Relaxed point defects in Zr3Ni2Sc3 (Pmc21)

Each is one defect in a periodic cell, named by the atoms that it adds and removes. Nearby atoms may have rearranged, and its site needn't be the most stable one. Unless it was free, the lattice is the bulk crystal's, which may come from another functional.

One interstitial H atom (HNi8Sc12Zr12), relaxed in r2SCAN with the lattice free:
33
Lattice="0.0411 5.8068 -6.2069 -9.004 5.7635 0.019 -17.9245 23.1833 0.0781" pbc="T T T"
Zr -8.934 15.109 -6.095
Zr -17.885 26.709 -6.067
Ni -13.385 19.165 -5.484
Ni -22.255 30.825 -5.396
Zr -1.674 6.262 -5.089
Zr -7.254 12.003 -5.076
Zr -10.59 17.83 -5.048
Zr -16.241 23.59 -5.03
Sc -6.15 9.08 -4.222
Sc -11.721 14.932 -4.157
Sc -15.124 20.661 -4.152
Sc -20.706 26.497 -4.15
Ni -8.976 10.509 -3.812
Ni -17.931 22.117 -3.707
Sc -4.492 6.401 -3.276
Sc -13.404 17.969 -3.296
Zr -8.931 13.855 -3.005
Zr -17.904 25.47 -2.932
Ni -13.511 15.581 -2.36
Ni -22.439 27.177 -2.339
Zr -7.265 11.13 -1.977
Zr -10.648 11.156 -1.982
Zr -16.225 22.747 -1.907
Zr -19.63 22.767 -1.911
Sc -6.171 8.254 -1.079
Sc -11.752 14.088 -1.092
Sc -20.698 25.695 -1.051
Sc -15.101 19.824 -1.013
Ni -9.005 6.825 -0.667
H -15.151 17.825 -0.567
Ni -17.998 18.425 -0.648
Sc -4.466 5.177 -0.183
Sc -13.459 16.804 -0.127
